Relaxed surfaces of N2Be10O7 (R3m)

Miller indices refer to the conventional cell with roughly a = 2.7 Å, c = 60.6 Å. A slab's termination, or an adsorbate's site, needn't be the most stable one. Unless it was free, the lattice is the bulk crystal's, which may come from another functional.

A (11-20) slab (80 Be, 16 N and 56 O atoms), relaxed in r2SCAN:
152
Lattice="4.7265 0 0 1.5755 20.2111 0 0 0 22.971" pbc="T T F"
N 4.802 17.798 6.464
O 1.562 15.395 6.7
Be 4.977 16.21 6.729
Be 1.605 18.233 6.651
Be 4.795 19.394 6.67
N 1.59 20.026 6.72
Be 1.316 0.78 6.834
O 1.578 2.296 6.782
O 3.184 4.477 6.829
O 4.766 6.67 6.837
O 1.617 8.858 6.838
O 3.196 11.042 6.831
O 4.781 13.206 6.787
Be 2.95 2.972 6.983
Be 4.545 5.166 7.007
Be 1.4 7.356 7.013
Be 2.978 9.543 7.013
Be 4.561 11.716 6.996
Be 1.403 13.909 6.959
Be 2.43 16.036 7.873
N 2.417 17.724 7.933
Be 4.009 17.791 7.914
Be 3.927 0.677 8.02
Be 3.943 13.854 8.001
O 3.991 15.499 7.955
N 3.943 20.164 7.972
O 3.931 2.307 8.079
Be 0.759 2.872 8.055
O 0.784 4.506 8.113
Be 2.342 5.066 8.083
O 2.363 6.698 8.122
Be 3.921 7.259 8.089
O 3.941 8.891 8.124
Be 0.774 9.45 8.089
O 5.522 11.083 8.118
Be 2.355 11.649 8.073
O 2.38 13.293 8.082
Be 2.412 19.386 8.106
Be 1.581 0.722 9.446
O 4.737 13.304 9.447
O 1.607 15.486 9.419
Be 4.744 16.011 9.378
Be 1.637 17.642 9.361
N 4.762 17.718 9.355
Be 4.776 19.377 9.422
N 1.599 20.178 9.44
O 1.582 2.339 9.456
Be 3.155 2.87 9.478
O 3.154 4.513 9.475
Be 4.724 5.064 9.493
O 4.726 6.708 9.482
Be 1.571 7.258 9.497
O 1.575 8.903 9.483
Be 3.147 9.456 9.496
O 3.152 11.104 9.476
Be 4.726 11.654 9.483
Be 1.59 13.848 9.46
Be 3.961 0.699 10.804
O 3.955 2.331 10.811
Be 0.8 2.875 10.805
O 0.797 4.516 10.815
Be 2.369 5.064 10.809
O 2.369 6.709 10.817
Be 3.94 7.26 10.811
O 3.942 8.907 10.817
Be 0.787 9.457 10.81
O 5.516 11.106 10.814
Be 2.364 11.652 10.807
O 2.373 13.299 10.808
Be 3.955 13.834 10.792
O 3.967 15.47 10.779
Be 2.388 16.006 10.794
N 2.394 17.709 10.782
Be 3.99 17.719 10.774
Be 2.383 19.373 10.79
N 3.965 20.16 10.777
Be 1.597 0.699 12.167
O 1.592 2.331 12.16
Be 3.164 2.875 12.166
O 3.16 4.516 12.156
Be 4.733 5.064 12.162
O 4.732 6.709 12.154
Be 1.577 7.26 12.16
O 1.579 8.907 12.154
Be 3.151 9.457 12.161
O 3.153 11.106 12.157
Be 4.728 11.652 12.164
O 4.736 13.299 12.163
Be 1.591 13.834 12.179
O 1.604 15.47 12.192
Be 4.752 16.006 12.177
Be 1.626 17.719 12.197
N 4.757 17.709 12.189
Be 4.746 19.373 12.181
N 1.602 20.16 12.194
Be 3.945 0.722 13.525
O 3.946 2.339 13.515
Be 0.791 2.87 13.493
O 0.791 4.513 13.496
Be 2.361 5.064 13.478
O 2.363 6.708 13.489
Be 3.934 7.258 13.474
O 3.939 8.903 13.488
Be 0.784 9.456 13.475
O 5.516 11.104 13.495
Be 2.363 11.654 13.488
O 2.374 13.304 13.524
Be 3.954 13.848 13.511
Be 2.413 19.377 13.549
N 3.962 20.178 13.531
O 3.97 15.486 13.552
Be 2.381 16.011 13.593
Be 4 17.642 13.61
N 2.399 17.718 13.616
O 4.726 6.698 14.849
O 1.577 8.891 14.847
O 1.568 2.307 14.892
Be 3.122 2.872 14.916
O 3.147 4.506 14.858
Be 4.705 5.066 14.888
Be 1.557 7.259 14.882
Be 3.137 9.45 14.882
O 3.159 11.083 14.853
Be 4.718 11.649 14.898
O 4.744 13.293 14.889
Be 4.775 19.386 14.865
Be 1.564 0.677 14.951
Be 1.58 13.854 14.97
O 1.628 15.499 15.016
N 4.78 17.724 15.038
N 1.579 20.164 14.999
Be 4.793 16.036 15.098
Be 1.646 17.791 15.057
Be 0.587 2.972 15.988
Be 2.182 5.166 15.964
Be 3.763 7.356 15.958
Be 5.341 9.543 15.958
Be 2.198 11.716 15.975
Be 3.766 13.909 16.012
Be 3.679 0.78 16.137
O 0.82 4.477 16.142
O 2.402 6.67 16.134
O 3.981 8.858 16.133
O 5.559 11.042 16.14
O 3.941 2.296 16.189
O 2.418 13.206 16.184
Be 2.614 16.21 16.242
O 3.926 15.395 16.271
Be 3.968 18.233 16.32
Be 2.432 19.394 16.301
N 3.953 20.026 16.251
N 2.438 17.798 16.507

A (11-26) slab (80 Be, 16 N and 56 O atoms), relaxed in r2SCAN with the first 63 atoms held:
152
Lattice="4.7265 0 0 1.5755 20.3945 0 0 0 25.3848" pbc="T T F"
O 1.576 7.735 10.508
Be 3.151 8.27 10.58
Be 2.363 18.332 10.562
N 3.939 19.104 10.666
O 3.151 9.897 10.8
Be 5.514 19.847 10.766
Be 4.727 10.432 10.872
O 3.939 1.07 10.985
Be 0.788 1.602 11.057
O 4.727 12.058 11.092
Be 1.576 12.595 11.164
O 0.788 3.229 11.276
Be 2.363 3.764 11.349
O 1.576 14.217 11.383
Be 4.727 14.775 11.458
O 2.363 5.391 11.568
Be 3.939 5.926 11.64
Be 1.576 16.508 11.692
N 4.727 16.477 11.688
O 3.939 7.552 11.86
Be 0.788 8.088 11.932
Be 4.727 18.149 11.914
N 1.576 18.922 12.018
Be 3.151 19.665 12.119
O 0.788 9.714 12.152
Be 2.363 10.249 12.224
O 1.576 0.888 12.337
Be 3.151 1.419 12.409
O 2.363 11.876 12.444
Be 3.939 12.412 12.516
O 3.151 3.046 12.628
Be 4.727 3.582 12.701
O 3.939 14.034 12.735
Be 2.363 14.592 12.811
O 4.727 5.208 12.92
Be 1.576 5.743 12.993
N 2.363 16.294 13.04
Be 3.939 16.325 13.045
O 1.576 7.37 13.212
Be 3.151 7.905 13.284
Be 2.363 17.967 13.266
N 3.939 18.739 13.37
O 3.151 9.532 13.504
Be 5.514 19.482 13.471
Be 4.727 10.067 13.576
O 3.939 0.705 13.689
Be 0.788 1.237 13.761
O 4.727 11.693 13.796
Be 1.576 12.23 13.868
O 0.788 2.864 13.981
Be 2.363 3.399 14.053
O 1.576 13.852 14.087
Be 4.727 14.41 14.163
O 2.363 5.025 14.272
Be 3.939 5.561 14.345
Be 1.576 16.142 14.397
N 4.727 16.112 14.393
O 3.939 7.187 14.564
Be 0.788 7.722 14.637
Be 4.727 17.784 14.618
N 1.576 18.557 14.723
Be 3.151 19.3 14.823
O 0.788 9.349 14.856
Be 1.86 0.194 6.95
O 1.625 1.626 6.954
Be 3.017 2.231 7.327
O 3.216 3.721 7.338
Be 4.577 4.368 7.607
O 4.782 5.874 7.615
N 4.049 19.468 7.695
Be 1.414 6.529 7.881
O 1.625 8.037 7.885
Be 4.187 17.968 7.953
Be 2.983 8.693 8.149
O 3.194 10.199 8.172
O 3.956 1.334 8.271
Be 5.424 20.055 8.342
Be 0.772 1.924 8.375
Be 4.553 10.854 8.438
O 4.766 12.353 8.455
O 0.794 3.55 8.605
Be 2.35 4.124 8.661
Be 1.399 13.004 8.736
O 1.551 14.5 8.711
N 4.696 16.763 8.678
O 2.369 5.73 8.895
Be 3.928 6.287 8.934
Be 4.921 15.197 8.891
Be 6.071 17.465 9.129
O 3.946 7.896 9.165
Be 0.778 8.456 9.206
N 1.637 19.193 9.28
Be 3.182 19.85 9.366
O 0.793 10.06 9.453
Be 2.353 10.624 9.495
O 1.582 1.206 9.614
O 2.371 12.228 9.743
Be 3.123 1.749 9.771
Be 3.924 12.815 9.768
O 3.149 3.385 9.948
Be 4.72 3.93 10.049
O 3.951 14.429 9.98
Be 2.396 15.038 9.961
O 4.724 5.559 10.242
N 2.326 16.724 10.211
Be 3.959 16.926 10.236
Be 1.57 6.106 10.333
Be 2.353 9.892 14.893
O 1.584 0.507 15.046
O 2.341 11.521 15.14
Be 3.153 1.008 15.161
Be 3.915 12.063 15.172
O 3.16 2.669 15.326
Be 4.715 3.207 15.434
O 3.913 13.664 15.43
Be 2.349 14.271 15.505
O 4.735 4.843 15.619
Be 1.567 5.378 15.726
N 2.33 15.908 15.797
Be 3.904 16.109 15.77
O 1.585 7.01 15.914
Be 3.142 7.552 16.014
Be 2.383 17.684 16.074
N 3.961 18.259 16.06
Be 0.614 0.995 16.241
O 3.153 9.187 16.201
O 3.981 0.305 16.343
Be 4.702 9.729 16.315
Be 5.459 19.134 16.276
Be 2.203 3.165 16.512
O 4.692 11.378 16.521
O 0.838 2.476 16.599
Be 1.524 11.891 16.591
Be 3.776 5.341 16.807
O 1.485 13.497 16.831
Be 4.69 14.094 16.807
O 2.416 4.641 16.89
Be 0.623 7.517 17.098
O 3.991 6.816 17.182
N 4.651 15.742 17.216
Be 1.526 15.989 17.172
Be 4.703 17.412 17.226
Be 2.192 9.693 17.382
O 0.834 8.992 17.471
N 1.476 17.912 17.556
Be 3.709 11.926 17.666
O 2.386 11.172 17.77
O 3.772 13.451 18.11
Be 2.245 13.994 18.123
Be 3.791 15.195 18.397
N 2.269 15.505 18.725
Be 1.996 17.04 18.714

A (11-23) slab (80 Be, 16 N and 56 O atoms), relaxed in r2SCAN with the first 58 atoms held:
152
Lattice="4.7265 0 0 -0.7878 20.2571 0 0 0 24.2004" pbc="T T F"
O 0.788 4.078 10.06
Be 2.363 4.617 10.096
O 2.363 6.254 10.206
Be 3.939 6.793 10.243
O 3.939 8.431 10.353
Be 0.788 8.97 10.39
O 0.788 10.607 10.5
Be 2.363 11.146 10.537
O 2.363 12.783 10.647
Be 3.939 13.324 10.684
O 3.939 14.957 10.794
Be 2.363 15.518 10.832
N 2.363 17.232 10.948
Be 3.939 17.263 10.95
Be 2.363 18.916 11.061
N 3.939 19.694 11.114
Be 1.576 0.184 11.164
O 1.576 1.813 11.274
Be 3.151 2.348 11.31
O 3.151 3.986 11.421
Be 0 4.525 11.457
O 0 6.162 11.568
Be 1.576 6.701 11.604
O 1.576 8.339 11.715
Be 3.151 8.878 11.751
O 3.151 10.515 11.862
Be 0 11.054 11.898
O 0 12.691 12.009
Be 1.576 13.232 12.045
O 1.576 14.865 12.155
Be 0 15.426 12.193
N 0 17.14 12.309
Be 1.576 17.171 12.311
Be 0 18.824 12.423
Be 3.939 0.092 12.526
N 1.576 19.602 12.475
O 3.939 1.721 12.636
Be 0.788 2.256 12.672
O 0.788 3.894 12.782
Be 2.363 4.433 12.819
O 2.363 6.07 12.929
Be 3.939 6.609 12.966
O 3.939 8.247 13.076
Be 0.788 8.786 13.112
O 0.788 10.423 13.223
Be 2.363 10.962 13.259
O 2.363 12.6 13.37
Be 3.939 13.14 13.406
O 3.939 14.773 13.517
Be 2.363 15.335 13.555
N 2.363 17.048 13.67
Be 3.939 17.079 13.672
Be 2.363 18.732 13.784
N 3.939 19.51 13.836
Be 1.576 0.001 13.887
O 1.576 1.629 13.997
Be 3.151 2.164 14.033
O 3.151 3.802 14.144
N 0.022 17.529 6.581
O 1.544 15.527 6.697
Be 0.444 19.029 6.653
Be 0.058 15.903 6.796
Be 1.572 17.101 6.78
N 1.58 20.039 6.993
Be 3.741 0.548 7.208
O 3.978 2.074 7.272
O 0.836 4.229 7.422
Be 0.619 2.709 7.491
Be 2.202 4.877 7.637
O 2.413 6.397 7.568
O 3.987 8.573 7.714
Be 3.775 7.058 7.781
Be 0.621 9.239 7.928
O 0.835 10.75 7.865
O 2.426 12.909 8.018
O 3.954 15.11 7.988
Be 2.381 15.71 8.023
Be 2.198 11.413 8.079
N 2.407 17.442 8.107
Be 3.991 17.701 8.055
Be 3.778 13.58 8.195
Be 2.339 19.093 8.157
Be 1.492 0.349 8.283
N 3.898 19.853 8.336
O 1.56 1.985 8.57
Be 3.127 2.51 8.562
O 3.155 4.162 8.716
Be -0.012 4.702 8.708
Be 1.564 6.884 8.85
O 0.005 6.341 8.858
O 1.581 8.515 9.003
Be 3.14 9.065 8.997
Be -0.013 11.255 9.14
O 3.16 10.686 9.154
O 0.005 12.887 9.284
Be 1.568 13.461 9.274
O 1.59 15.059 9.426
Be 0.029 15.68 9.406
N 0.003 17.347 9.513
Be 1.614 17.454 9.518
Be 0.004 19.035 9.655
Be 3.889 0.245 9.757
N 1.561 19.75 9.77
O 3.925 1.895 9.941
Be 0.773 2.414 9.958
Be -0.007 4.329 14.13
O -0.007 5.976 14.267
Be 1.563 6.502 14.272
O 1.568 8.155 14.415
Be 3.142 8.673 14.413
O 3.148 10.329 14.559
Be -0.004 10.877 14.558
O 0.011 12.508 14.737
Be 1.566 13.107 14.7
O 1.596 14.705 14.96
Be 0.009 15.271 15.015
N 0.011 16.957 15.115
Be 1.606 17.053 15.123
Be 0.014 18.631 15.091
N 1.556 19.383 15.293
Be 3.126 20.115 15.288
O 3.922 1.485 15.376
Be 0.755 2.043 15.416
O 0.774 3.68 15.486
Be 2.333 4.228 15.549
O 2.35 5.865 15.623
Be 3.911 6.399 15.681
O 3.927 8.043 15.766
Be 0.759 8.572 15.826
O 0.775 10.228 15.924
Be 2.355 10.711 15.935
O 2.378 12.397 16.088
Be 3.926 13.039 16.131
O 3.905 14.568 16.217
Be 2.609 15.398 16.159
Be 3.939 17.368 16.44
Be 2.937 2.064 16.512
Be 2.406 18.531 16.522
N 3.93 19.151 16.537
Be 0.505 20.126 16.492
Be 4.531 4.247 16.626
N 2.401 16.924 16.583
O 1.565 1.373 16.662
O 3.167 3.558 16.772
Be 1.383 6.422 16.766
O 0.02 5.742 16.904
Be 2.956 8.582 16.911
O 1.592 7.918 17.05
Be -0.221 10.745 17.057
Be 1.364 12.565 17.137
O 3.148 10.086 17.193
O -0.005 12.243 17.425
